Relaxed structures from a DFT study of C on Se's site in free-standing monolayer 1T-SnSe2

They can include metastable forms and reference structures, such as a clean host or a free molecule. Learned potentials proposed many of the starting structures, and made any amorphous part.

A slab (CSe71Sn36, charge +2), relaxed in r2SCAN+rVV10:
108
Lattice="22.8928 0 0 -11.4464 19.8258 0 0 0 19" pbc="T T F"
Se 0.289 4.639 7.595
Se 19.107 4.438 7.722
Se 4.06 4.508 7.814
Se 20.601 0.9 7.858
Se 15.314 4.365 7.94
Se -1.882 7.805 7.894
Se 2.02 7.833 7.913
Se 17.167 7.758 7.934
Se 17.052 0.962 7.953
Se 7.732 4.405 8.038
Se 9.608 7.712 8.031
Se 13.395 7.704 8.011
Se 5.827 7.767 7.98
Se 3.837 11.031 8.049
Se -3.832 11.082 8.045
Se 0.002 11.06 8.042
Se 7.528 17.36 7.986
Se 5.651 1.105 8.119
Se 9.498 1.093 8.118
Se 13.293 1.065 8.068
Se 11.507 4.384 8.051
Se 7.671 11.013 8.05
Se 11.481 11.017 8.063
Se 15.256 11.07 8.061
Se 5.676 14.226 8.071
Se 1.873 14.306 8.103
Se 9.559 14.286 8.075
Se -5.774 14.394 8.141
Se -1.95 14.354 8.121
Se 13.323 14.4 8.136
Se 3.75 17.543 8.072
Se -0.056 17.616 8.125
Se 1.632 1.184 8.234
Se -3.883 17.647 8.159
Se -7.73 17.711 8.207
Se 11.391 17.801 8.222
Sn -1.646 3.789 8.975
Sn 2.205 3.493 9.239
Sn 17.252 3.219 9.383
Sn -3.802 6.679 9.423
Sn 0.095 6.796 9.401
Sn 15.315 6.575 9.529
Sn 3.922 6.691 9.49
Sn 7.422 19.499 9.475
C 21.129 1.736 9.573
Sn 5.845 3.326 9.606
Sn 13.418 3.276 9.609
Sn 7.712 6.623 9.597
Sn 11.51 6.596 9.611
Sn -5.724 9.949 9.596
Sn 5.764 9.924 9.623
Sn 9.585 9.902 9.632
Sn 13.39 9.897 9.622
Sn -1.911 9.979 9.585
Sn 1.94 9.975 9.606
Sn 5.632 16.384 9.649
Sn 3.73 19.765 9.625
Sn 7.598 0.015 9.722
Sn 9.611 3.305 9.663
Sn -0.028 13.237 9.678
Sn 3.791 13.184 9.676
Sn 7.625 13.168 9.655
Sn 11.462 13.191 9.675
Sn -3.85 13.26 9.689
Sn 15.234 13.257 9.694
Sn 9.496 16.423 9.661
Sn -1.953 16.537 9.725
Sn 1.853 16.495 9.687
Sn -0.042 19.815 9.697
Sn 3.75 0.057 9.776
Sn -5.775 16.568 9.763
Sn 13.278 16.574 9.774
Sn 22.678 0.026 9.937
Se 19.602 1.913 10.827
Se -1.765 5.475 10.91
Se 1.87 5.449 10.952
Se 17.354 5.381 11.003
Se 15.44 2.191 11.131
Se 3.767 2.367 11.137
Se 5.731 5.539 11.128
Se -3.777 8.762 11.116
Se 0.026 8.806 11.129
Se 11.522 2.211 11.244
Se 9.593 5.517 11.207
Se 13.464 5.479 11.161
Se 15.338 8.741 11.16
Se 3.818 8.768 11.164
Se 7.663 8.794 11.195
Se 11.503 8.784 11.203
Se -5.732 12.108 11.241
Se -1.926 12.105 11.237
Se 1.89 12.094 11.247
Se 5.716 12.063 11.241
Se 9.548 12.083 11.232
Se 13.373 12.08 11.246
Se 7.575 15.34 11.236
Se 5.643 18.641 11.198
Se 7.656 2.247 11.257
Se -3.856 15.438 11.308
Se -0.037 15.413 11.286
Se 3.764 15.37 11.269
Se 11.397 15.389 11.284
Se -7.69 15.468 11.32
Se 9.312 18.55 11.259
Se -1.942 18.744 11.3
Se 1.878 18.714 11.261
Se -5.778 18.793 11.33
Se -9.63 18.874 11.405

A slab (CSe71Sn36, charge +2), relaxed in r2SCAN+rVV10:
108
Lattice="22.8928 0 0 -11.4464 19.8258 0 0 0 19" pbc="T T F"
Se -0.697 2.57 7.399
Se 0.276 4.704 7.418
Se 2.125 0.962 7.706
Se 3.951 4.411 7.868
Se 5.871 1.098 7.971
Se 7.712 4.41 8.042
Se 1.891 7.684 7.967
Se 5.757 7.726 8.003
Se -7.597 17.57 8.008
Se 11.357 17.724 7.965
Se 9.622 1.097 8.127
Se 9.576 7.717 8.084
Se -0.029 10.996 8.121
Se 3.807 11.014 8.065
Se 7.641 11.036 8.071
Se 11.456 11.024 8.087
Se 15.269 11.009 8.135
Se -5.71 14.299 8.116
Se 5.707 14.338 8.132
Se 13.339 14.346 8.054
Se 9.518 14.362 8.071
Se -3.781 17.603 8.104
Se 13.429 1.099 8.238
Se 11.506 4.4 8.157
Se -1.987 7.688 8.17
Se 13.384 7.699 8.158
Se 17.188 7.662 8.219
Se -3.825 10.992 8.166
Se -1.907 14.303 8.153
Se 1.902 14.33 8.157
Se 0.027 17.621 8.186
Se 7.556 17.722 8.245
Se 15.326 4.374 8.26
Se 3.825 17.656 8.265
Se 17.306 1.107 8.398
Se 19.181 4.298 8.39
Sn 1.916 3.247 9.205
C -0.311 2.26 9.305
Sn 0.176 0.064 9.429
Sn 3.911 0.024 9.468
Sn 5.755 3.307 9.543
Sn 3.836 6.57 9.501
Sn 7.643 6.61 9.62
Sn 0.008 6.663 9.607
Sn 1.912 9.908 9.635
Sn 5.731 9.895 9.622
Sn 11.439 13.24 9.635
Sn -9.526 16.558 9.583
Sn 9.531 16.551 9.636
Sn 7.668 0.002 9.654
Sn 9.549 3.313 9.694
Sn 11.444 6.621 9.712
Sn -1.919 9.926 9.742
Sn 9.541 9.921 9.656
Sn 13.345 9.933 9.702
Sn -7.639 13.24 9.682
Sn -3.823 13.219 9.732
Sn -0.007 13.204 9.725
Sn 3.799 13.182 9.698
Sn 7.632 13.212 9.671
Sn -5.711 16.52 9.662
Sn -1.911 16.512 9.73
Sn 13.339 3.314 9.8
Sn 15.245 6.628 9.793
Sn 19.056 6.631 9.846
Sn 17.156 9.93 9.756
Sn 5.678 16.444 9.791
Sn 1.881 16.494 9.789
Sn -0.007 19.819 9.77
Sn 17.123 3.327 9.938
Sn 3.75 19.803 9.895
Sn 7.405 19.672 10.108
Sn 20.849 3.321 10.163
Se 3.67 2.235 10.995
Se 1.842 5.321 10.97
Se 5.685 5.49 11.142
Se -9.572 18.871 11.104
Se 9.661 18.924 11.141
Se 7.578 2.215 11.215
Se 3.79 8.725 11.152
Se 0.032 8.763 11.243
Se 7.62 8.805 11.213
Se 5.723 12.084 11.241
Se 9.547 12.146 11.234
Se 13.333 12.171 11.249
Se -7.672 15.488 11.226
Se 11.457 15.517 11.182
Se -5.771 18.77 11.178
Se 11.417 2.206 11.336
Se 9.517 5.52 11.259
Se 11.434 8.839 11.271
Se 15.248 8.847 11.33
Se -5.746 12.146 11.305
Se -1.91 12.108 11.316
Se 1.904 12.06 11.269
Se 3.791 15.349 11.346
Se -3.841 15.433 11.292
Se -0.026 15.389 11.333
Se 7.67 15.439 11.283
Se -1.945 18.723 11.304
Se -1.78 5.545 11.416
Se 13.342 5.525 11.351
Se 17.172 5.536 11.445
Se -3.804 8.827 11.367
Se 1.847 18.693 11.406
Se 15.233 2.187 11.456
Se 19.065 2.134 11.601
Se 5.591 18.604 11.56

A slab (CSe71Sn36), relaxed in r2SCAN+rVV10:
108
Lattice="22.8928 0 0 -11.4464 19.8258 0 0 0 19" pbc="T T F"
Se 3.742 4.364 7.726
Se 2.003 0.781 7.761
Se -0.232 4.647 7.763
Se 5.78 1.036 7.876
Se 7.604 4.383 7.891
Se 5.69 7.699 7.89
Se 1.878 7.791 7.877
Se 9.581 1.088 7.962
Se 13.407 1.119 8.002
Se 17.254 1.174 8.017
Se 21.31 1.291 7.968
Se 11.444 4.404 7.986
Se 9.529 7.705 7.964
Se 13.351 7.713 8.037
Se -1.997 7.791 8.034
Se -0.021 11.05 8.005
Se 7.628 11.013 7.985
Se 11.447 11.01 8.036
Se 3.824 11.057 7.962
Se -1.902 14.322 8.038
Se 1.928 14.342 8.001
Se 9.568 14.323 8.05
Se 5.763 14.356 8.001
Se -7.606 17.506 8.032
Se -3.795 17.587 8.004
Se 0.031 17.629 8.001
Se 3.862 17.651 7.99
Se 7.735 17.661 8.017
Se 15.279 4.43 8.052
Se 19.111 4.431 8.146
Se 17.154 7.723 8.077
Se -3.83 11.037 8.067
Se 15.26 11.013 8.066
Se -5.711 14.295 8.066
Se 13.357 14.299 8.075
Se 11.484 17.642 8.144
Sn 1.616 3.136 8.987
Sn 5.604 3.271 9.38
Sn 3.727 6.523 9.38
Sn 7.657 -0.001 9.526
Sn 19.232 0.09 9.539
C -0.4 1.972 9.479
Sn 9.49 3.297 9.518
Sn 7.574 6.576 9.472
Sn 0.002 6.669 9.46
Sn 1.919 9.936 9.527
Sn 5.692 9.874 9.517
Sn -7.577 19.798 9.458
Sn 11.482 0.01 9.567
Sn 15.329 0.021 9.571
Sn 13.341 3.312 9.585
Sn 11.412 6.598 9.568
Sn 15.24 6.616 9.642
Sn -1.908 9.95 9.625
Sn 9.512 9.889 9.567
Sn 13.335 9.902 9.625
Sn -3.804 13.224 9.641
Sn 0.024 13.238 9.592
Sn 3.841 13.243 9.566
Sn 7.63 13.202 9.584
Sn 11.442 13.195 9.64
Sn -5.692 16.503 9.623
Sn -1.878 16.533 9.592
Sn 1.947 16.545 9.574
Sn 5.774 16.57 9.57
Sn 17.167 3.328 9.657
Sn -3.844 6.669 9.679
Sn -5.734 9.929 9.652
Sn -7.622 13.201 9.65
Sn -9.501 16.467 9.677
Sn 9.558 16.508 9.656
Sn -1.924 3.52 9.823
Sn -11.268 19.703 9.823
Se 3.549 2.214 10.855
Se 1.784 5.27 10.855
Se 7.519 2.22 11.047
Se 5.616 5.446 10.982
Se 3.774 8.706 11.047
Se 11.404 2.212 11.131
Se 9.464 5.489 11.094
Se 0.041 8.814 11.119
Se 7.578 8.757 11.094
Se 1.94 12.122 11.139
Se 5.71 12.075 11.13
Se 3.859 15.451 11.142
Se -1.886 18.749 11.139
Se 1.956 18.747 11.143
Se -5.701 18.759 11.117
Se 5.828 18.785 11.113
Se 15.251 2.208 11.178
Se 19.098 2.215 11.228
Se 13.308 5.502 11.176
Se 17.15 5.529 11.241
Se 11.401 8.786 11.165
Se 15.238 8.815 11.217
Se -3.822 8.857 11.239
Se -5.716 12.121 11.233
Se -1.876 12.139 11.202
Se 9.511 12.08 11.174
Se 13.345 12.095 11.215
Se -7.595 15.393 11.237
Se -3.78 15.437 11.201
Se 0.04 15.443 11.163
Se 7.63 15.409 11.177
Se 11.456 15.393 11.239
Se 9.559 18.737 11.228
Se -1.855 5.681 11.274
Se -9.361 18.683 11.273

A slab (CSe71Sn36, net moment 2 μB), relaxed in r2SCAN+rVV10:
108
Lattice="22.8928 0 0 -11.4464 19.8258 0 0 0 19" pbc="T T F"
Se 2.009 1.042 7.793
Se 20.895 1.077 7.89
Se -0.025 4.496 7.88
Se 5.772 1.102 7.962
Se 9.558 1.102 8.028
Se 13.362 1.102 8.049
Se 17.159 1.109 8.036
Se 3.803 4.399 7.961
Se 7.631 4.41 8.012
Se 11.449 4.407 8.041
Se -1.922 7.716 8.028
Se 1.908 7.732 8.015
Se 5.716 7.706 8.026
Se 9.536 7.712 8.037
Se 13.354 7.71 8.046
Se -3.813 11.009 8.046
Se 0 11.017 8.046
Se 7.628 11.017 8.045
Se 11.443 11.016 8.038
Se 15.262 11.012 8.04
Se -5.715 14.303 8.026
Se -1.901 14.313 8.044
Se 9.539 14.329 8.029
Se 13.35 14.317 8.013
Se -7.609 17.581 7.961
Se -3.797 17.613 8.011
Se 0.009 17.621 8.045
Se 7.613 17.617 8.023
Se 11.446 17.64 7.968
Se 15.27 4.407 8.052
Se 19.098 4.393 8.054
Se 17.172 7.702 8.05
Se 3.815 11.019 8.051
Se 1.912 14.317 8.055
Se 5.72 14.319 8.053
Se 3.814 17.623 8.051
Sn 0.031 0.104 9.431
Sn 1.831 3.228 9.418
Sn -7.62 19.82 9.471
Sn 11.45 0.001 9.62
Sn 15.268 0 9.628
Sn 19.09 0.007 9.585
Sn -1.872 3.285 9.598
Sn 5.695 3.295 9.553
Sn 9.528 3.304 9.604
Sn 13.356 3.306 9.622
Sn 17.184 3.302 9.629
Sn -3.806 6.597 9.626
Sn 0.001 6.596 9.569
Sn 3.79 6.579 9.579
Sn 7.619 6.603 9.601
Sn 11.442 6.609 9.617
Sn 15.264 6.607 9.626
Sn -5.723 9.911 9.62
Sn -1.905 9.908 9.622
Sn 1.906 9.909 9.622
Sn 5.717 9.904 9.617
Sn 9.536 9.915 9.616
Sn 13.352 9.917 9.616
Sn -7.635 13.227 9.602
Sn -3.814 13.214 9.617
Sn 0.001 13.215 9.628
Sn 3.817 13.217 9.635
Sn 7.636 13.227 9.618
Sn 11.446 13.231 9.602
Sn -5.719 16.52 9.579
Sn -1.906 16.52 9.612
Sn 1.911 16.522 9.63
Sn 5.727 16.526 9.627
Sn -9.544 16.551 9.556
Sn 9.552 16.559 9.584
Sn -3.811 19.823 9.58
C -0.054 2.235 10.221
Se 3.727 2.177 11.062
Se 1.867 5.41 11.1
Se -5.748 18.739 11.122
Se -9.555 18.81 11.066
Se 9.602 18.804 11.111
Se 7.591 2.202 11.157
Se 11.432 2.205 11.192
Se 15.265 2.205 11.201
Se 19.106 2.186 11.177
Se -1.875 5.494 11.171
Se 5.697 5.481 11.153
Se 9.524 5.503 11.183
Se 13.349 5.508 11.198
Se 17.174 5.506 11.205
Se -3.814 8.807 11.197
Se 0.004 8.788 11.181
Se 3.805 8.773 11.184
Se 7.624 8.802 11.187
Se 11.442 8.814 11.193
Se 15.259 8.816 11.197
Se -5.731 12.126 11.19
Se -1.91 12.113 11.2
Se 1.908 12.109 11.205
Se 5.728 12.111 11.201
Se 9.543 12.126 11.188
Se 13.351 12.13 11.183
Se -3.824 15.427 11.18
Se -0.003 15.421 11.2
Se 3.821 15.422 11.207
Se 7.658 15.445 11.188
Se -7.648 15.454 11.156
Se 11.457 15.454 11.156
Se -1.918 18.728 11.181
Se 1.909 18.727 11.203
Se 5.743 18.732 11.189

A slab (CSe71Sn36), relaxed in r2SCAN+rVV10:
108
Lattice="22.8928 0 0 -11.4464 19.8258 0 0 0 19" pbc="T T F"
Se 20.565 0.859 7.653
Se 4.026 4.528 7.884
Se 1.988 1.127 7.993
Se 19.101 4.356 8.047
Se 0.067 4.475 7.981
Se 5.816 1.119 8.06
Se 16.976 1.075 8.075
Se 7.72 4.43 8.092
Se 11.474 4.408 8.145
Se 15.258 4.391 8.116
Se -1.914 7.718 8.087
Se 9.583 7.736 8.128
Se 13.368 7.717 8.128
Se 17.184 7.7 8.101
Se 1.97 7.784 8.061
Se 5.788 7.776 8.093
Se -3.811 11.013 8.143
Se 7.646 11.038 8.149
Se 11.459 11.024 8.131
Se 15.271 11.021 8.128
Se -5.724 14.326 8.144
Se 9.523 14.322 8.121
Se 13.351 14.337 8.105
Se 7.511 17.466 8.08
Se -7.632 17.615 8.091
Se 11.412 17.667 8.054
Se 9.55 1.101 8.156
Se 13.293 1.076 8.165
Se -0.002 11.016 8.151
Se 3.82 11.025 8.16
Se -1.917 14.314 8.177
Se 1.88 14.302 8.193
Se 5.67 14.278 8.171
Se -3.817 17.621 8.15
Se -0.028 17.607 8.19
Se 3.747 17.583 8.172
C 21.871 1.609 8.718
Sn 2.141 3.442 9.249
Sn 3.85 0.054 9.595
Sn 5.804 3.327 9.614
Sn -1.942 3.367 9.609
Sn 0.061 6.616 9.591
Sn 19.092 6.578 9.649
Sn 3.876 6.667 9.614
Sn 7.509 19.756 9.609
Sn 11.477 19.758 9.623
Sn 7.641 0.014 9.709
Sn 17.141 3.247 9.661
Sn 9.569 3.313 9.723
Sn 13.354 3.293 9.73
Sn 7.677 6.635 9.683
Sn 11.475 6.618 9.717
Sn 15.28 6.594 9.69
Sn -5.716 9.901 9.698
Sn -1.902 9.895 9.707
Sn 1.923 9.916 9.712
Sn 5.745 9.934 9.726
Sn 9.561 9.933 9.719
Sn 13.367 9.92 9.704
Sn -7.638 13.23 9.7
Sn -3.827 13.212 9.735
Sn 7.62 13.221 9.736
Sn 11.442 13.24 9.694
Sn -5.737 16.538 9.707
Sn 5.672 16.476 9.735
Sn 9.473 16.523 9.666
Sn 13.335 16.549 9.654
Sn 3.751 19.805 9.73
Sn -0.016 13.203 9.757
Sn 3.801 13.199 9.767
Sn -1.928 16.516 9.756
Sn 1.873 16.502 9.769
Sn -0.024 19.823 9.763
Se 3.757 2.308 11.103
Se 1.963 5.404 11.101
Se 19.074 2.17 11.173
Se -1.816 5.447 11.226
Se 5.736 5.515 11.199
Se 17.214 5.465 11.231
Se 11.432 15.479 11.237
Se 9.502 18.737 11.181
Se -9.546 18.835 11.234
Se 7.611 2.232 11.274
Se 11.435 2.22 11.328
Se 15.25 2.202 11.297
Se 9.557 5.525 11.286
Se 13.377 5.511 11.29
Se -3.796 8.755 11.262
Se 0.02 8.754 11.251
Se 3.83 8.777 11.276
Se 7.655 8.818 11.288
Se 11.47 8.824 11.291
Se 15.279 8.803 11.272
Se -5.738 12.107 11.29
Se -1.922 12.082 11.313
Se 1.895 12.083 11.33
Se 5.731 12.096 11.332
Se 9.554 12.132 11.294
Se 13.356 12.135 11.274
Se -3.853 15.426 11.313
Se -0.034 15.402 11.345
Se 3.79 15.405 11.347
Se 7.623 15.409 11.303
Se -7.669 15.465 11.265
Se -1.943 18.731 11.327
Se 1.881 18.712 11.344
Se 5.708 18.718 11.277
Se -5.764 18.773 11.251

A slab (CSe71Sn36, charge +1, net moment 1 μB), relaxed in r2SCAN+rVV10:
108
Lattice="22.8928 0 0 -11.4464 19.8258 0 0 0 19" pbc="T T F"
Se 20.605 0.883 7.665
Se 4.024 4.527 7.881
Se 1.981 1.121 8.033
Se 0.052 4.462 8.031
Se 5.789 1.111 8.072
Se 9.549 1.101 8.144
Se 17.027 1.066 8.095
Se 7.717 4.43 8.079
Se 11.476 4.409 8.13
Se 15.264 4.397 8.115
Se 19.101 4.364 8.065
Se -1.905 7.7 8.12
Se 9.581 7.735 8.11
Se 13.373 7.717 8.12
Se 17.18 7.702 8.112
Se 1.949 7.762 8.072
Se 5.788 7.774 8.079
Se 3.82 11.024 8.144
Se 7.649 11.039 8.13
Se 11.462 11.028 8.12
Se 15.274 11.022 8.132
Se 9.532 14.326 8.114
Se 13.352 14.333 8.111
Se 7.529 17.518 8.095
Se -7.639 17.632 8.12
Se 11.422 17.665 8.065
Se 13.305 1.083 8.152
Se -3.811 11.009 8.154
Se -0.007 11.008 8.152
Se -5.726 14.326 8.154
Se -1.922 14.311 8.172
Se 1.882 14.3 8.173
Se 5.682 14.286 8.152
Se -3.825 17.621 8.151
Se -0.029 17.611 8.173
Se 3.755 17.588 8.159
C 21.747 1.542 8.956
Sn 2.159 3.451 9.266
Sn 3.866 0.043 9.632
Sn 5.814 3.331 9.613
Sn 0.062 6.632 9.631
Sn 3.885 6.675 9.613
Sn 7.496 19.748 9.635
Sn 7.648 0.01 9.71
Sn 9.572 3.314 9.71
Sn 13.348 3.295 9.72
Sn 17.126 3.259 9.678
Sn 20.917 3.411 9.656
Sn 7.681 6.638 9.668
Sn 11.473 6.619 9.703
Sn 15.271 6.602 9.692
Sn 19.076 6.599 9.673
Sn -5.719 9.908 9.711
Sn -1.901 9.906 9.725
Sn 1.925 9.924 9.71
Sn 5.748 9.937 9.709
Sn 9.561 9.931 9.703
Sn 13.366 9.92 9.701
Sn -7.633 13.224 9.711
Sn -3.822 13.214 9.742
Sn -0.014 13.206 9.749
Sn 3.8 13.201 9.746
Sn 7.62 13.217 9.72
Sn 11.445 13.229 9.691
Sn -5.726 16.532 9.725
Sn -1.924 16.515 9.749
Sn 5.665 16.475 9.728
Sn 9.477 16.507 9.677
Sn 13.345 16.525 9.672
Sn 11.503 19.713 9.657
Sn -0.022 19.821 9.745
Sn 3.745 19.8 9.729
Sn 1.872 16.501 9.751
Se 3.759 2.297 11.113
Se 1.959 5.41 11.113
Se 19.063 2.147 11.185
Se 5.74 5.517 11.194
Se 17.207 5.471 11.246
Se 11.434 15.472 11.245
Se 9.482 18.74 11.185
Se 7.615 2.233 11.269
Se 11.435 2.213 11.313
Se 15.244 2.201 11.296
Se -1.803 5.451 11.27
Se 9.554 5.524 11.273
Se 13.376 5.51 11.283
Se -3.796 8.762 11.284
Se 0.026 8.766 11.273
Se 3.833 8.783 11.269
Se 7.653 8.817 11.272
Se 11.466 8.823 11.28
Se 15.278 8.802 11.278
Se -5.732 12.111 11.303
Se -1.916 12.092 11.32
Se 1.899 12.09 11.32
Se 5.726 12.102 11.313
Se 9.552 12.134 11.283
Se 13.353 12.135 11.277
Se -3.841 15.425 11.32
Se -0.027 15.405 11.335
Se 3.788 15.4 11.331
Se 7.62 15.406 11.296
Se -7.664 15.463 11.284
Se -1.935 18.73 11.32
Se 1.876 18.711 11.331
Se 5.693 18.707 11.29
Se -9.535 18.844 11.27
Se -5.75 18.769 11.273

A slab (CSe71Sn36, charge +1, net moment 1 μB), relaxed in r2SCAN+rVV10:
108
Lattice="22.8928 0 0 -11.4464 19.8258 0 0 0 19" pbc="T T F"
Se 0.285 4.636 7.617
Se 19.121 4.466 7.739
Se 4.054 4.501 7.83
Se 20.635 0.904 7.856
Se -1.882 7.791 7.914
Se 2.016 7.833 7.924
Se 17.052 0.949 7.953
Se 7.724 4.404 8.043
Se 15.309 4.367 7.978
Se 9.607 7.71 8.035
Se 13.399 7.692 8.024
Se 5.827 7.756 7.982
Se 17.16 7.762 7.951
Se 3.833 11.031 8.047
Se 7.673 11.011 8.044
Se -3.837 11.08 8.05
Se 0.008 11.058 8.047
Se 7.529 17.371 7.97
Se 5.658 1.109 8.116
Se 9.502 1.089 8.116
Se 13.292 1.071 8.07
Se 11.51 4.384 8.062
Se 11.481 11.015 8.059
Se 15.267 11.067 8.061
Se 5.674 14.232 8.057
Se 1.871 14.298 8.094
Se 9.566 14.279 8.059
Se -5.765 14.385 8.133
Se -1.949 14.351 8.115
Se 13.329 14.394 8.124
Se -0.064 17.62 8.116
Se 3.749 17.55 8.065
Se 1.676 1.158 8.209
Se -3.875 17.646 8.15
Se -7.724 17.706 8.19
Se 11.413 17.781 8.197
Sn -1.657 3.799 8.997
Sn 2.19 3.484 9.255
Sn 17.254 3.217 9.445
Sn -3.812 6.672 9.446
Sn 0.096 6.796 9.426
Sn 3.918 6.688 9.501
Sn 7.424 19.514 9.456
C 21.15 1.742 9.579
Sn 5.837 3.325 9.612
Sn 13.416 3.276 9.627
Sn 7.711 6.623 9.6
Sn 11.511 6.596 9.622
Sn 15.317 6.573 9.557
Sn -5.724 9.943 9.603
Sn 5.765 9.925 9.619
Sn 9.586 9.902 9.627
Sn 13.392 9.897 9.625
Sn -1.912 9.972 9.595
Sn 1.94 9.975 9.61
Sn 7.628 13.175 9.64
Sn 5.636 16.395 9.633
Sn 9.503 16.433 9.643
Sn 3.736 19.772 9.622
Sn 7.601 0.015 9.716
Sn 9.606 3.305 9.667
Sn -0.028 13.235 9.673
Sn 3.793 13.189 9.665
Sn 11.463 13.195 9.664
Sn -3.848 13.256 9.685
Sn 15.238 13.252 9.686
Sn -1.951 16.537 9.715
Sn 1.854 16.498 9.676
Sn -0.037 19.817 9.691
Sn 3.751 0.056 9.759
Sn -5.773 16.567 9.75
Sn 13.284 16.57 9.757
Sn 22.69 0.02 9.904
Se 19.624 1.901 10.834
Se -1.761 5.474 10.938
Se 1.883 5.477 10.972
Se 3.765 2.36 11.143
Se 17.329 5.448 11.055
Se 5.737 5.539 11.134
Se -3.785 8.765 11.131
Se 0.04 8.811 11.145
Se 11.512 2.208 11.248
Se 15.377 2.171 11.163
Se 9.587 5.525 11.213
Se 13.453 5.483 11.18
Se 3.823 8.775 11.165
Se 7.668 8.798 11.192
Se 11.491 8.791 11.205
Se 15.33 8.751 11.17
Se -5.731 12.11 11.24
Se -1.926 12.116 11.238
Se 1.895 12.099 11.243
Se 5.717 12.075 11.23
Se 9.55 12.087 11.22
Se 13.366 12.092 11.241
Se 7.579 15.347 11.217
Se 5.649 18.639 11.187
Se 9.31 18.557 11.244
Se 7.643 2.244 11.259
Se -3.851 15.436 11.298
Se -0.037 15.413 11.275
Se 3.776 15.369 11.256
Se 11.404 15.386 11.268
Se -7.692 15.464 11.308
Se -1.94 18.74 11.292
Se 1.878 18.714 11.254
Se -5.778 18.797 11.319
Se -9.617 18.855 11.383

A slab (CSe71Sn36, charge +2), relaxed in HSE06:
108
Lattice="22.9362 0 0 -11.4681 19.8634 0 0 0 19" pbc="T T F"
Se -0.681 2.589 7.399
Se 0.3 4.706 7.436
Se 2.132 0.972 7.719
Se 3.964 4.424 7.897
Se 5.886 1.105 7.994
Se 1.893 7.7 8.008
Se 5.77 7.745 8.037
Se -7.618 17.605 8.029
Se 11.372 17.773 7.988
Se 7.731 4.423 8.075
Se 9.595 7.732 8.117
Se 3.811 11.035 8.103
Se 11.477 11.045 8.114
Se 7.654 11.058 8.103
Se -5.723 14.324 8.144
Se 9.532 14.392 8.099
Se 13.36 14.376 8.079
Se -3.79 17.637 8.132
Se 9.641 1.101 8.162
Se 11.53 4.407 8.194
Se -1.98 7.691 8.21
Se 13.411 7.711 8.191
Se -3.832 11.008 8.201
Se -0.029 11.015 8.161
Se 15.298 11.028 8.166
Se -1.912 14.328 8.188
Se 1.902 14.356 8.197
Se 5.71 14.36 8.167
Se 0.024 17.655 8.225
Se 13.454 1.099 8.282
Se 15.356 4.377 8.302
Se 17.222 7.674 8.254
Se 3.829 17.691 8.311
Se 7.553 17.747 8.282
Se 17.339 1.101 8.444
Se 19.211 4.306 8.416
Sn 1.913 3.253 9.205
C -0.308 2.269 9.302
Sn 0.183 0.08 9.429
Sn 3.915 0.033 9.466
Sn 3.846 6.582 9.518
Sn 5.766 3.318 9.556
Sn 7.658 6.624 9.639
Sn 0.016 6.686 9.639
Sn 5.741 9.914 9.643
Sn 11.458 13.269 9.644
Sn -9.549 16.597 9.59
Sn 9.541 16.589 9.646
Sn 7.678 0.004 9.668
Sn 9.567 3.321 9.714
Sn 11.466 6.635 9.731
Sn 1.918 9.928 9.661
Sn 9.559 9.941 9.67
Sn 13.37 9.953 9.716
Sn -3.833 13.244 9.75
Sn -0.01 13.228 9.749
Sn 3.803 13.205 9.723
Sn 7.644 13.238 9.688
Sn -7.657 13.268 9.694
Sn -1.92 16.544 9.749
Sn -5.727 16.554 9.672
Sn 13.365 3.32 9.827
Sn 15.275 6.639 9.813
Sn -1.922 9.944 9.766
Sn 17.188 9.947 9.774
Sn 1.879 16.524 9.816
Sn 5.683 16.466 9.814
Sn -0.012 19.858 9.795
Sn 19.093 6.638 9.866
Sn 3.749 19.838 9.932
Sn 17.161 3.327 9.965
Sn 7.403 19.699 10.143
Sn 20.898 3.324 10.155
Se 3.671 2.242 10.984
Se 1.845 5.328 10.968
Se 5.697 5.502 11.146
Se -9.598 18.916 11.095
Se 9.669 18.966 11.13
Se 7.588 2.221 11.216
Se 3.798 8.74 11.159
Se 7.637 8.824 11.216
Se 5.734 12.106 11.247
Se 9.567 12.172 11.232
Se 13.356 12.198 11.245
Se -7.691 15.521 11.22
Se 11.473 15.556 11.173
Se -5.793 18.811 11.169
Se 11.436 2.212 11.346
Se 9.537 5.533 11.264
Se 0.031 8.786 11.259
Se 11.457 8.859 11.272
Se 15.278 8.864 11.332
Se -1.918 12.132 11.323
Se 1.905 12.085 11.28
Se -5.76 12.169 11.305
Se -0.034 15.419 11.341
Se -3.857 15.465 11.292
Se 7.681 15.466 11.287
Se -1.958 18.76 11.308
Se -1.776 5.541 11.412
Se 13.369 5.537 11.358
Se -3.81 8.839 11.371
Se 3.793 15.377 11.357
Se 1.84 18.727 11.421
Se 15.265 2.19 11.47
Se 17.209 5.544 11.451
Se 19.12 2.147 11.601
Se 5.589 18.636 11.584
